Relaxed crystal structures

Y4Fe3IrSi4 (P-4m2), relaxed in r2SCAN:
{"group": "P-4m2", "cell": {"a": 4.043, "c": 13.421}, "sites": [["Y", "2g", 0, 0.5, 0.1638], ["Y", "2g", 0, 0.5, 0.6613], ["Fe", "1a", 0, 0, 0], ["Fe", "1b", 0.5, 0.5, 0], ["Fe", "1c", 0.5, 0.5, 0.5], ["Ir", "1d", 0, 0, 0.5], ["Si", "2g", 0, 0.5, 0.4054], ["Si", "2g", 0, 0.5, 0.9008]]}

Ti2FeCo2Sb2 (P-4m2), relaxed in r2SCAN:
{"group": "P-4m2", "cell": {"a": 4.214, "c": 5.994}, "sites": [["Co", "1a", 0, 0, 0], ["Fe", "1b", 0.5, 0.5, 0], ["Co", "1c", 0.5, 0.5, 0.5], ["Ti", "2g", 0, 0.5, 0.2552], ["Sb", "2g", 0, 0.5, 0.7407]]}

MnFeTe2 (P-4m2), relaxed in r2SCAN:
{"group": "P-4m2", "cell": {"a": 4.168, "c": 6.537}, "sites": [["Fe", "1a", 0, 0, 0], ["Mn", "1b", 0.5, 0.5, 0], ["Te", "2g", 0, 0.5, 0.2565]]}

MgMnFeAs2 (P-4m2), relaxed in r2SCAN:
{"group": "P-4m2", "cell": {"a": 4.135, "c": 6.078}, "sites": [["Fe", "1a", 0, 0, 0], ["Mn", "1b", 0.5, 0.5, 0], ["As", "2g", 0, 0.5, 0.2295], ["Mg", "1d", 0, 0, 0.5]]}

Na2MnFeP2 (P-4m2), relaxed in r2SCAN:
{"group": "P-4m2", "cell": {"a": 3.96, "c": 6.789}, "sites": [["Fe", "1a", 0, 0, 0], ["Mn", "1b", 0.5, 0.5, 0], ["P", "2g", 0, 0.5, 0.1972], ["Na", "2g", 0, 0.5, 0.6431]]}
